Relaxed crystal structures

Ti2MoGe2 (P4/mbm), relaxed in r2SCAN:
{"group": "P4/mbm", "cell": {"a": 6.64, "c": 3.528}, "sites": [["Ti", "4g", 0.1708, 0.6708, 0], ["Mo", "2b", 0, 0, 0.5], ["Ge", "4h", 0.3674, 0.8674, 0.5]]}

TiZn2In (P4/mmm), relaxed in r2SCAN:
{"group": "P4/mmm", "cell": {"a": 4.043, "c": 4.03}, "sites": [["Ti", "1a", 0, 0, 0], ["Zn", "2e", 0, 0.5, 0.5], ["In", "1c", 0.5, 0.5, 0]]}

TiMoGe (Pnma), relaxed in r2SCAN:
{"group": "Pnma", "cell": {"a": 6.778, "b": 3.399, "c": 8.214}, "sites": [["Ti", "4c", 0.0546, 0.25, 0.1684], ["Mo", "4c", 0.1322, 0.25, 0.5643], ["Ge", "4c", 0.2419, 0.25, 0.8618]]}
